Relaxed structures from a DFT study of a neutral Sn atom on Ge's site in Cl-covered Ge(001)-2×1

They can include metastable forms and reference structures, such as a clean host or a free molecule. Learned potentials proposed many of the starting structures, and made any amorphous part.

A slab (Cl8Ge111H16Sn), relaxed in r2SCAN+rVV10 with the first 32 atoms held:
136
Lattice="11.3144 0 0 0 11.3144 0 0 0 35" pbc="T T F"
H 3.415 0.586 6
H 9.072 0.586 6
H 5.071 2.242 6
H 10.728 2.242 6
H 0.586 3.415 6
H 6.244 3.415 6
H 2.242 5.071 6
H 7.899 5.071 6
H 3.415 6.244 6
H 9.072 6.244 6
H 5.071 7.899 6
H 10.728 7.899 6
H 0.586 9.072 6
H 6.244 9.072 6
H 2.242 10.728 6
H 7.899 10.728 6
Ge 4.243 1.414 7
Ge 9.9 1.414 7
Ge 1.414 4.243 7
Ge 7.072 4.243 7
Ge 4.243 7.072 7
Ge 9.9 7.072 7
Ge 1.414 9.9 7
Ge 7.072 9.9 7
Ge 0 0 8.414
Ge 5.657 0 8.414
Ge 2.829 2.829 8.414
Ge 8.486 2.829 8.414
Ge 0 5.657 8.414
Ge 5.657 5.657 8.414
Ge 2.829 8.486 8.414
Ge 8.486 8.486 8.414
Ge 1.414 1.414 9.818
Ge 7.072 1.414 9.824
Ge 4.243 4.243 9.824
Ge 9.9 4.243 9.818
Ge 1.414 7.072 9.824
Ge 7.071 7.071 9.818
Ge 4.243 9.9 9.818
Ge 9.9 9.9 9.824
Ge 2.829 0 11.226
Ge 8.486 0 11.237
Ge 0 2.829 11.226
Ge 5.657 2.828 11.237
Ge 2.828 5.658 11.237
Ge 8.486 5.657 11.227
Ge 0 8.486 11.237
Ge 5.657 8.486 11.227
Ge 4.238 1.41 12.644
Ge 9.905 1.419 12.644
Ge 1.409 4.239 12.644
Ge 7.076 4.247 12.644
Ge 4.247 7.076 12.644
Ge 9.895 7.067 12.644
Ge 1.419 9.905 12.644
Ge 7.067 9.896 12.644
Ge 0.007 0.007 14.057
Ge 2.822 2.822 14.056
Ge 8.493 2.835 14.057
Ge 5.662 5.663 14.056
Ge 11.307 5.651 14.057
Ge 2.835 8.493 14.057
Ge 8.48 8.48 14.057
Ge 5.65 11.308 14.056
Ge 7.072 1.413 15.45
Ge 1.413 7.072 15.45
Ge 1.415 1.415 15.488
Ge 4.242 4.242 15.45
Ge 9.9 4.243 15.49
Ge 7.071 7.071 15.486
Ge 4.243 9.901 15.49
Ge 9.901 9.901 15.451
Ge 2.829 0.002 16.911
Ge 8.485 0 16.856
Ge 0.002 2.829 16.911
Ge 5.657 2.827 16.853
Ge 2.827 5.658 16.853
Ge 8.484 5.659 16.908
Ge 0 8.486 16.856
Ge 5.658 8.484 16.909
Ge 4.267 1.435 18.298
Ge 9.879 1.395 18.296
Ge 7.049 4.222 18.294
Ge 1.435 4.267 18.297
Ge 4.222 7.049 18.294
Ge 9.917 7.094 18.296
Ge 1.395 9.879 18.296
Ge 7.094 9.917 18.296
Ge 5.688 0.022 19.708
Ge 8.459 2.806 19.708
Ge 2.862 2.863 19.709
Ge 5.627 5.628 19.709
Ge 0.022 5.688 19.708
Ge 2.806 8.459 19.708
Ge 8.511 8.512 19.716
Ge 11.283 11.284 19.707
Ge 1.416 1.416 21.023
Ge 9.892 4.252 21.043
Ge 7.066 7.066 21.043
Ge 4.252 9.893 21.044
Ge 7.077 1.411 21.196
Ge 4.247 4.247 21.213
Ge 1.411 7.077 21.196
Ge 9.899 9.899 21.21
Ge 2.826 0.001 22.405
Ge 0.001 2.827 22.405
Ge 8.473 5.659 22.438
Ge 5.659 8.473 22.438
Ge 5.664 2.816 22.645
Ge 2.815 5.664 22.645
Ge 8.486 0.004 22.655
Ge 0.004 8.486 22.655
Ge 4.182 1.348 23.948
Ge 1.348 4.183 23.948
Ge 9.985 1.463 23.959
Ge 7.162 4.244 23.97
Ge 9.842 7.017 23.968
Ge 4.244 7.162 23.97
Ge 7.017 9.842 23.968
Ge 1.463 9.985 23.959
Ge 0.543 0.543 25.22
Ge 2.321 2.322 25.197
Ge 9.043 3.324 25.206
Ge 10.796 5.133 25.211
Ge 3.324 9.043 25.206
Ge 5.133 10.796 25.211
Ge 8.062 8.062 25.282
Sn 6.164 6.164 25.438
Cl 8.488 2.831 27.226
Cl 2.864 2.864 27.206
Cl 11.31 5.646 27.235
Cl 2.831 8.489 27.226
Cl 8.758 8.757 27.195
Cl 5.646 11.309 27.235
Cl 0.073 0.073 27.263
Cl 5.607 5.607 27.626

A slab (Cl8Ge111H16Sn), relaxed in r2SCAN+rVV10 with the first 32 atoms held:
136
Lattice="11.3144 0 0 0 11.3144 0 0 0 35" pbc="T T F"
H 3.415 0.586 6
H 9.072 0.586 6
H 5.071 2.242 6
H 10.728 2.242 6
H 0.586 3.415 6
H 6.244 3.415 6
H 2.242 5.071 6
H 7.899 5.071 6
H 3.415 6.244 6
H 9.072 6.244 6
H 5.071 7.899 6
H 10.728 7.899 6
H 0.586 9.072 6
H 6.244 9.072 6
H 2.242 10.728 6
H 7.899 10.728 6
Ge 4.243 1.414 7
Ge 9.9 1.414 7
Ge 1.414 4.243 7
Ge 7.072 4.243 7
Ge 4.243 7.072 7
Ge 9.9 7.072 7
Ge 1.414 9.9 7
Ge 7.072 9.9 7
Ge 0 0 8.414
Ge 5.657 0 8.414
Ge 2.829 2.829 8.414
Ge 8.486 2.829 8.414
Ge 0 5.657 8.414
Ge 5.657 5.657 8.414
Ge 2.829 8.486 8.414
Ge 8.486 8.486 8.414
Ge 1.414 1.414 9.818
Ge 7.072 1.413 9.824
Ge 4.243 4.243 9.824
Ge 9.9 4.242 9.818
Ge 1.415 7.071 9.824
Ge 7.072 7.072 9.818
Ge 4.243 9.899 9.818
Ge 9.901 9.899 9.824
Ge 2.829 -0.001 11.226
Ge 8.486 0 11.239
Ge 0.001 2.829 11.227
Ge 5.657 2.827 11.237
Ge 2.829 5.657 11.239
Ge 8.487 5.657 11.226
Ge 0 8.485 11.237
Ge 5.657 8.485 11.227
Ge 4.238 1.408 12.644
Ge 9.906 1.419 12.645
Ge 1.41 4.238 12.646
Ge 7.077 4.247 12.641
Ge 4.248 7.076 12.645
Ge 9.896 7.066 12.645
Ge 1.419 9.904 12.643
Ge 7.068 9.894 12.645
Ge 0.008 0.006 14.057
Ge 2.822 2.82 14.057
Ge 8.491 2.836 14.055
Ge 5.666 5.661 14.055
Ge 11.309 5.65 14.058
Ge 2.835 8.493 14.057
Ge 8.481 8.48 14.058
Ge 5.65 11.306 14.057
Ge 7.071 1.415 15.447
Ge 4.245 4.241 15.447
Ge 1.415 1.412 15.492
Ge 9.898 4.243 15.489
Ge 1.415 7.072 15.451
Ge 7.074 7.068 15.489
Ge 4.243 9.898 15.492
Ge 9.903 9.9 15.451
Ge 2.83 -0.001 16.914
Ge 8.484 0.001 16.851
Ge 5.659 2.829 16.855
Ge 11.309 2.826 16.909
Ge 2.831 5.654 16.851
Ge 8.491 5.661 16.915
Ge 0.002 8.486 16.859
Ge 5.657 8.478 16.908
Ge 4.267 1.436 18.299
Ge 9.872 1.393 18.298
Ge 7.053 4.223 18.295
Ge 1.43 4.266 18.286
Ge 4.223 7.042 18.298
Ge 9.927 7.096 18.308
Ge 1.394 9.878 18.303
Ge 7.096 9.914 18.286
Ge 5.691 0.016 19.698
Ge 8.457 2.807 19.714
Ge 2.846 2.861 19.699
Ge 5.637 5.628 19.714
Ge 0.038 5.683 19.717
Ge 2.8 8.447 19.712
Ge 8.514 8.523 19.716
Ge 11.277 11.284 19.711
Ge 1.404 1.419 21.029
Ge 9.903 4.25 21.043
Ge 7.08 7.073 21.043
Ge 4.249 9.889 21.029
Ge 7.075 1.399 21.193
Ge 4.23 4.245 21.193
Ge 1.419 7.069 21.226
Ge 9.899 9.905 21.226
Ge 0.006 2.839 22.426
Ge 8.504 5.674 22.425
Ge 5.669 8.491 22.426
Ge 2.798 11.283 22.389
Ge 5.581 2.751 22.601
Ge 8.497 0.026 22.673
Ge 2.856 5.666 22.673
Ge 11.306 8.476 22.675
Ge 4.137 1.306 23.925
Ge 10.002 1.477 23.992
Ge 1.373 4.188 23.961
Ge 9.835 7.004 23.989
Ge 4.308 7.171 23.991
Ge 7.019 9.858 23.961
Ge 1.47 9.955 23.957
Sn 7.079 4.248 24.117
Ge 0.552 0.508 25.219
Ge 2.314 2.303 25.203
Ge 10.851 5.155 25.249
Ge 7.985 8.019 25.249
Ge 3.338 9.036 25.218
Ge 5.133 10.797 25.203
Ge 9.153 3.306 25.371
Ge 6.136 6.322 25.371
Cl 5.672 0.064 27.203
Cl 2.895 2.84 27.204
Cl 0.118 5.741 27.235
Cl 2.813 8.534 27.241
Cl 8.572 8.598 27.235
Cl 0.052 11.298 27.242
Cl 8.776 2.778 27.421
Cl 5.605 5.945 27.419

A slab (Cl8Ge111H16Sn), relaxed in r2SCAN+rVV10 with the first 32 atoms held:
136
Lattice="11.3144 0 0 0 11.3144 0 0 0 35" pbc="T T F"
H 3.415 0.586 6
H 9.072 0.586 6
H 5.071 2.242 6
H 10.728 2.242 6
H 0.586 3.415 6
H 6.244 3.415 6
H 2.242 5.071 6
H 7.899 5.071 6
H 3.415 6.244 6
H 9.072 6.244 6
H 5.071 7.899 6
H 10.728 7.899 6
H 0.586 9.072 6
H 6.244 9.072 6
H 2.242 10.728 6
H 7.899 10.728 6
Ge 4.243 1.414 7
Ge 9.9 1.414 7
Ge 1.414 4.243 7
Ge 7.072 4.243 7
Ge 4.243 7.072 7
Ge 9.9 7.072 7
Ge 1.414 9.9 7
Ge 7.072 9.9 7
Ge 0 0 8.414
Ge 5.657 0 8.414
Ge 2.829 2.829 8.414
Ge 8.486 2.829 8.414
Ge 0 5.657 8.414
Ge 5.657 5.657 8.414
Ge 2.829 8.486 8.414
Ge 8.486 8.486 8.414
Ge 1.415 1.414 9.819
Ge 7.073 1.413 9.823
Ge 4.242 4.244 9.823
Ge 9.9 4.242 9.819
Ge 1.415 7.071 9.824
Ge 7.072 7.071 9.819
Ge 4.243 9.9 9.819
Ge 9.9 9.9 9.824
Ge 2.829 0 11.227
Ge 8.487 0 11.238
Ge 0.001 2.829 11.228
Ge 5.658 2.829 11.233
Ge 2.829 5.657 11.238
Ge 8.486 5.657 11.227
Ge 0 8.486 11.236
Ge 5.657 8.486 11.228
Ge 4.242 1.412 12.641
Ge 9.906 1.418 12.646
Ge 1.41 4.239 12.646
Ge 7.075 4.245 12.641
Ge 4.247 7.076 12.646
Ge 9.897 7.067 12.644
Ge 1.419 9.903 12.644
Ge 7.069 9.895 12.645
Ge 0.008 0.005 14.058
Ge 2.827 2.822 14.055
Ge 8.489 2.834 14.055
Ge 5.664 5.66 14.056
Ge 11.308 5.652 14.058
Ge 2.834 8.492 14.058
Ge 8.482 8.479 14.058
Ge 5.652 11.311 14.055
Ge 1.421 1.412 15.485
Ge 7.073 1.413 15.453
Ge 4.243 4.243 15.454
Ge 9.896 4.244 15.485
Ge 1.414 7.072 15.455
Ge 7.074 7.066 15.485
Ge 4.243 9.905 15.485
Ge 9.903 9.899 15.455
Ge 0.001 2.828 16.894
Ge 5.658 2.828 16.857
Ge 2.828 5.658 16.86
Ge 8.488 5.658 16.915
Ge 0.001 8.486 16.865
Ge 5.658 8.485 16.894
Ge 2.829 11.313 16.915
Ge 8.488 11.312 16.86
Ge 4.265 1.436 18.3
Ge 9.896 1.394 18.288
Ge 7.051 4.221 18.3
Ge 1.42 4.263 18.289
Ge 4.223 7.066 18.288
Ge 9.922 7.092 18.308
Ge 1.394 9.879 18.308
Ge 7.093 9.905 18.288
Ge 5.686 0.007 19.697
Ge 8.479 2.8 19.697
Ge 2.837 2.856 19.697
Ge 5.63 5.65 19.696
Ge 0.028 5.684 19.724
Ge 2.803 8.457 19.724
Ge 8.514 8.513 19.724
Ge 11.287 11.287 19.723
Ge 1.417 1.414 21.055
Ge 9.898 4.243 21.055
Ge 7.073 7.069 21.055
Ge 4.243 9.902 21.055
Ge 7.132 1.354 21.15
Ge 4.184 4.302 21.15
Ge 1.409 7.078 21.227
Ge 9.908 9.894 21.227
Ge 0 2.828 22.434
Ge 8.503 5.673 22.447
Ge 5.658 8.486 22.434
Ge 2.812 11.297 22.447
Sn 5.658 2.828 22.717
Ge 2.822 5.664 22.666
Ge 0.001 8.486 22.672
Ge 8.494 11.307 22.666
Ge 9.949 1.489 23.98
Ge 1.368 4.166 23.979
Ge 9.852 7.022 23.987
Ge 4.319 7.118 23.98
Ge 1.464 9.949 23.987
Ge 6.997 9.852 23.979
Ge 4.1 1.27 24.084
Ge 7.216 4.385 24.085
Ge 0.475 0.496 25.243
Ge 10.842 5.16 25.243
Ge 7.99 8.011 25.242
Ge 3.326 8.959 25.243
Ge 2.242 2.278 25.283
Ge 9.075 3.378 25.284
Ge 6.208 6.245 25.283
Ge 5.108 10.726 25.283
Cl 2.753 2.818 27.301
Cl 8.565 2.84 27.302
Cl 0.068 5.708 27.25
Cl 5.669 5.734 27.301
Cl 2.778 8.42 27.25
Cl 8.538 8.551 27.25
Cl 5.647 11.237 27.3
Cl 11.252 11.264 27.252

A slab (Cl8Ge111H16Sn), relaxed in r2SCAN+rVV10 with the first 32 atoms held:
136
Lattice="11.3144 0 0 0 11.3144 0 0 0 35" pbc="T T F"
H 3.415 0.586 6
H 9.072 0.586 6
H 5.071 2.242 6
H 10.728 2.242 6
H 0.586 3.415 6
H 6.244 3.415 6
H 2.242 5.071 6
H 7.899 5.071 6
H 3.415 6.244 6
H 9.072 6.244 6
H 5.071 7.899 6
H 10.728 7.899 6
H 0.586 9.072 6
H 6.244 9.072 6
H 2.242 10.728 6
H 7.899 10.728 6
Ge 4.243 1.414 7
Ge 9.9 1.414 7
Ge 1.414 4.243 7
Ge 7.072 4.243 7
Ge 4.243 7.072 7
Ge 9.9 7.072 7
Ge 1.414 9.9 7
Ge 7.072 9.9 7
Ge 0 0 8.414
Ge 5.657 0 8.414
Ge 2.829 2.829 8.414
Ge 8.486 2.829 8.414
Ge 0 5.657 8.414
Ge 5.657 5.657 8.414
Ge 2.829 8.486 8.414
Ge 8.486 8.486 8.414
Ge 1.415 1.414 9.818
Ge 7.072 1.414 9.825
Ge 4.243 4.243 9.825
Ge 9.902 4.241 9.816
Ge 1.415 7.071 9.825
Ge 7.07 7.072 9.817
Ge 4.243 9.9 9.818
Ge 9.9 9.9 9.825
Ge 2.829 0 11.225
Ge 8.487 0 11.24
Ge 0.002 2.828 11.227
Ge 5.658 2.829 11.239
Ge 2.829 5.657 11.24
Ge 8.487 5.657 11.22
Ge 0.001 8.485 11.238
Ge 5.657 8.487 11.227
Ge 4.238 1.408 12.644
Ge 9.907 1.419 12.646
Ge 1.411 4.236 12.646
Ge 7.08 4.25 12.64
Ge 4.248 7.077 12.646
Ge 9.894 7.063 12.64
Ge 1.421 9.906 12.644
Ge 7.067 9.895 12.646
Ge 0.011 0.006 14.059
Ge 2.824 2.819 14.059
Ge 8.495 2.84 14.054
Ge 11.304 5.649 14.055
Ge 5.67 5.665 14.054
Ge 2.836 8.494 14.059
Ge 8.479 8.475 14.054
Ge 5.65 11.308 14.058
Ge 7.072 1.421 15.443
Ge 4.252 4.242 15.443
Ge 1.408 7.072 15.443
Ge 9.903 9.893 15.443
Ge 1.417 1.413 15.496
Ge 9.902 4.242 15.496
Ge 7.072 7.072 15.495
Ge 4.243 9.901 15.495
Ge 8.487 0 16.832
Ge 2.83 5.657 16.832
Ge 2.83 -0.001 16.922
Ge 0.003 2.826 16.92
Ge 5.662 2.832 16.858
Ge 8.487 5.657 16.918
Ge 5.656 8.487 16.919
Ge 11.313 8.483 16.858
Ge 4.27 1.441 18.303
Ge 9.876 1.373 18.287
Ge 7.052 4.222 18.307
Ge 1.457 4.268 18.287
Ge 4.202 7.046 18.286
Ge 9.922 7.091 18.307
Ge 1.39 9.874 18.303
Ge 7.097 9.941 18.286
Ge 5.693 0.037 19.719
Ge 8.458 2.773 19.701
Ge 2.867 2.863 19.72
Ge 5.603 5.629 19.701
Ge 0.055 5.685 19.701
Ge 2.792 8.45 19.719
Ge 8.514 8.54 19.7
Ge 11.28 11.277 19.72
Ge 1.423 1.405 21.031
Ge 9.973 4.17 20.979
Ge 6.999 7.144 20.979
Ge 4.234 9.909 21.031
Ge 7.075 1.417 21.236
Ge 4.247 4.246 21.236
Ge 1.411 7.068 21.237
Ge 9.898 9.896 21.236
Ge 2.828 -0.001 22.404
Ge 0.025 2.803 22.424
Ge 5.632 8.511 22.424
Sn 8.486 5.656 22.462
Ge 8.486 -0.001 22.687
Ge 5.645 2.816 22.699
Ge 2.828 5.656 22.687
Ge 0.011 8.497 22.699
Ge 4.161 1.332 23.963
Ge 9.967 1.486 23.982
Ge 1.342 4.175 23.982
Ge 4.315 7.138 23.982
Ge 7.005 9.827 23.982
Ge 1.496 9.982 23.963
Ge 7.06 4.23 24.127
Ge 9.911 7.082 24.127
Ge 0.527 0.523 25.228
Ge 2.305 2.301 25.228
Ge 3.351 9.011 25.227
Ge 5.131 10.791 25.227
Ge 9.016 3.335 25.288
Ge 10.808 5.127 25.288
Ge 6.164 6.185 25.288
Ge 7.956 7.978 25.289
Cl 5.648 0.032 27.238
Cl 2.865 2.821 27.237
Cl 2.793 8.495 27.238
Cl 0.005 11.277 27.237
Cl 8.609 2.771 27.325
Cl 0.06 5.534 27.324
Cl 5.598 5.776 27.324
Cl 8.363 8.544 27.325

A slab (Cl8Ge111H16Sn), relaxed in r2SCAN+rVV10 with the first 32 atoms held:
136
Lattice="11.3144 0 0 0 11.3144 0 0 0 35" pbc="T T F"
H 3.415 0.586 6
H 9.072 0.586 6
H 5.071 2.242 6
H 10.728 2.242 6
H 0.586 3.415 6
H 6.244 3.415 6
H 2.242 5.071 6
H 7.899 5.071 6
H 3.415 6.244 6
H 9.072 6.244 6
H 5.071 7.899 6
H 10.728 7.899 6
H 0.586 9.072 6
H 6.244 9.072 6
H 2.242 10.728 6
H 7.899 10.728 6
Ge 4.243 1.414 7
Ge 9.9 1.414 7
Ge 1.414 4.243 7
Ge 7.072 4.243 7
Ge 4.243 7.072 7
Ge 9.9 7.072 7
Ge 1.414 9.9 7
Ge 7.072 9.9 7
Ge 0 0 8.414
Ge 5.657 0 8.414
Ge 2.829 2.829 8.414
Ge 8.486 2.829 8.414
Ge 0 5.657 8.414
Ge 5.657 5.657 8.414
Ge 2.829 8.486 8.414
Ge 8.486 8.486 8.414
Ge 1.414 1.414 9.819
Ge 7.072 1.414 9.825
Ge 4.243 4.243 9.82
Ge 9.9 4.243 9.819
Ge 1.415 7.071 9.824
Ge 7.072 7.071 9.819
Ge 4.243 9.9 9.819
Ge 9.9 9.9 9.823
Ge 2.828 0 11.228
Ge 8.487 -0.001 11.237
Ge 0 2.828 11.228
Ge 5.655 2.831 11.234
Ge 2.831 5.655 11.234
Ge 8.486 5.658 11.228
Ge 0 8.486 11.237
Ge 5.658 8.486 11.228
Ge 4.238 1.413 12.642
Ge 9.905 1.417 12.646
Ge 1.414 4.237 12.643
Ge 7.073 4.248 12.643
Ge 4.249 7.072 12.643
Ge 9.897 7.068 12.646
Ge 1.418 9.903 12.646
Ge 7.069 9.896 12.645
Ge 0.006 0.005 14.061
Ge 5.653 0 14.052
Ge 2.822 2.821 14.061
Ge 8.486 2.834 14.052
Ge 0.001 5.651 14.053
Ge 5.665 5.665 14.061
Ge 2.835 8.485 14.052
Ge 8.482 8.481 14.061
Ge 1.414 1.412 15.496
Ge 7.072 1.414 15.455
Ge 4.244 4.243 15.454
Ge 9.901 4.242 15.471
Ge 1.415 7.071 15.456
Ge 7.075 7.073 15.496
Ge 4.244 9.9 15.471
Ge 9.901 9.9 15.459
Ge 8.486 0.001 16.865
Ge 5.657 2.829 16.861
Ge 11.296 2.828 16.902
Ge 2.83 5.656 16.862
Ge 8.506 5.657 16.902
Ge 0.002 8.485 16.865
Ge 5.658 8.505 16.902
Ge 2.83 11.295 16.902
Ge 4.264 1.411 18.282
Ge 9.877 1.392 18.311
Ge 7.076 4.223 18.282
Ge 1.411 4.262 18.283
Ge 4.224 7.075 18.282
Ge 9.925 7.093 18.311
Ge 1.393 9.876 18.311
Ge 7.094 9.924 18.311
Ge 2.79 2.789 19.649
Ge 5.697 5.697 19.648
Ge 5.687 0.031 19.729
Ge 8.455 2.799 19.729
Ge 0.032 5.686 19.729
Ge 2.8 8.454 19.729
Ge 8.527 8.526 19.731
Ge 11.275 11.274 19.73
Ge 1.396 1.395 21.056
Ge 9.901 4.242 21.052
Ge 7.091 7.09 21.056
Ge 4.244 9.9 21.052
Ge 7.091 1.395 21.239
Sn 4.244 4.243 21.242
Ge 1.396 7.09 21.239
Ge 9.901 9.9 21.238
Ge 2.838 0.001 22.44
Ge 0.002 2.836 22.439
Ge 8.485 5.648 22.44
Ge 5.649 8.484 22.44
Ge 11.306 8.495 22.69
Ge 8.496 11.305 22.69
Ge 5.732 2.754 22.772
Ge 2.755 5.731 22.772
Ge 4.186 1.325 24.021
Ge 9.967 1.488 23.993
Ge 1.326 4.184 24.02
Ge 7.162 4.3 24.021
Ge 9.835 6.997 23.993
Ge 4.302 7.16 24.021
Ge 6.998 9.834 23.993
Ge 1.489 9.966 23.993
Ge 0.528 0.526 25.24
Ge 7.96 7.959 25.239
Ge 2.31 2.309 25.25
Ge 9.022 3.351 25.28
Ge 10.781 5.135 25.28
Ge 6.178 6.176 25.251
Ge 3.352 9.02 25.28
Ge 5.136 10.779 25.28
Cl 0.003 0.001 27.258
Cl 5.69 0 27.287
Cl 2.828 2.827 27.273
Cl 8.489 2.798 27.288
Cl 0.003 5.687 27.287
Cl 5.66 5.659 27.273
Cl 2.798 8.485 27.287
Cl 8.486 8.485 27.257

A slab (Cl8Ge111H16Sn), relaxed in r2SCAN+rVV10 with the first 32 atoms held:
136
Lattice="11.3144 0 0 0 11.3144 0 0 0 35" pbc="T T F"
H 3.415 0.586 6
H 9.072 0.586 6
H 5.071 2.242 6
H 10.728 2.242 6
H 0.586 3.415 6
H 6.244 3.415 6
H 2.242 5.071 6
H 7.899 5.071 6
H 3.415 6.244 6
H 9.072 6.244 6
H 5.071 7.899 6
H 10.728 7.899 6
H 0.586 9.072 6
H 6.244 9.072 6
H 2.242 10.728 6
H 7.899 10.728 6
Ge 4.243 1.414 7
Ge 9.9 1.414 7
Ge 1.414 4.243 7
Ge 7.072 4.243 7
Ge 4.243 7.072 7
Ge 9.9 7.072 7
Ge 1.414 9.9 7
Ge 7.072 9.9 7
Ge 0 0 8.414
Ge 5.657 0 8.414
Ge 2.829 2.829 8.414
Ge 8.486 2.829 8.414
Ge 0 5.657 8.414
Ge 5.657 5.657 8.414
Ge 2.829 8.486 8.414
Ge 8.486 8.486 8.414
Ge 1.414 1.414 9.817
Ge 7.072 1.414 9.826
Ge 4.243 4.243 9.825
Ge 9.9 4.243 9.818
Ge 1.414 7.071 9.826
Ge 7.072 7.071 9.814
Ge 4.243 9.9 9.818
Ge 9.901 9.9 9.825
Ge 2.828 0 11.225
Ge 8.487 0 11.24
Ge 0.001 2.828 11.225
Ge 5.657 2.828 11.24
Ge 2.828 5.657 11.24
Ge 8.484 5.659 11.223
Ge 0 8.486 11.24
Ge 5.66 8.483 11.222
Ge 4.236 1.408 12.646
Ge 9.907 1.421 12.646
Ge 1.408 4.236 12.646
Ge 7.076 4.252 12.643
Ge 4.252 7.076 12.643
Ge 9.891 7.067 12.643
Ge 1.421 9.907 12.646
Ge 7.067 9.89 12.642
Ge 0.009 0.008 14.061
Ge 2.821 2.82 14.061
Ge 8.495 2.843 14.053
Ge 11.299 5.648 14.053
Ge 5.664 5.664 14.061
Ge 2.844 8.494 14.053
Ge 8.48 8.48 14.061
Ge 5.649 11.299 14.052
Ge 7.072 1.414 15.428
Ge 1.414 7.072 15.428
Ge 1.415 1.414 15.5
Ge 4.242 4.241 15.453
Ge 9.898 4.245 15.5
Ge 7.072 7.072 15.496
Ge 4.245 9.898 15.5
Ge 9.902 9.902 15.453
Ge 8.485 0.018 16.841
Ge 5.659 2.81 16.841
Ge 2.811 5.658 16.841
Ge 0.018 8.485 16.841
Ge -0.001 2.83 16.924
Ge 8.483 5.66 16.925
Ge 5.661 8.483 16.925
Ge 2.83 11.313 16.924
Ge 4.269 1.436 18.308
Ge 9.875 1.392 18.308
Ge 7.043 4.195 18.286
Ge 1.437 4.269 18.308
Ge 4.195 7.044 18.286
Ge 9.948 7.1 18.286
Ge 1.393 9.875 18.308
Ge 7.1 9.948 18.286
Ge 5.69 0.031 19.727
Ge 2.85 2.85 19.725
Ge 8.453 2.798 19.727
Ge 5.546 5.546 19.659
Ge 0.031 5.69 19.728
Ge 2.798 8.453 19.727
Ge 8.597 8.597 19.66
Ge 11.293 11.293 19.724
Ge 1.414 1.414 21.044
Ge 9.922 4.221 21.05
Sn 7.072 7.071 21.057
Ge 4.222 9.922 21.051
Ge 7.072 1.414 21.234
Ge 4.22 4.219 21.241
Ge 1.415 7.072 21.234
Ge 9.924 9.924 21.241
Ge 2.817 0.011 22.428
Ge 0.011 2.817 22.428
Ge 8.566 5.576 22.52
Ge 5.577 8.566 22.519
Ge 8.481 0.004 22.692
Ge 5.662 2.824 22.692
Ge 2.825 5.662 22.692
Ge 0.004 8.482 22.692
Ge 4.175 1.343 23.987
Ge 9.969 1.486 23.987
Ge 1.343 4.175 23.986
Ge 7.145 4.275 24.036
Ge 9.867 6.999 24.035
Ge 4.276 7.144 24.036
Ge 6.998 9.867 24.035
Ge 1.486 9.968 23.987
Ge 0.524 0.524 25.237
Ge 2.305 2.305 25.237
Ge 6.181 6.181 25.24
Ge 7.962 7.962 25.239
Ge 9.022 3.335 25.29
Ge 10.809 5.123 25.289
Ge 3.335 9.021 25.29
Ge 5.122 10.808 25.29
Cl 5.597 0.062 27.309
Cl 2.836 2.836 27.252
Cl 8.549 2.767 27.31
Cl 0.065 5.598 27.307
Cl 5.674 5.673 27.269
Cl 2.766 8.547 27.309
Cl 8.472 8.471 27.268
Cl 11.31 11.309 27.253
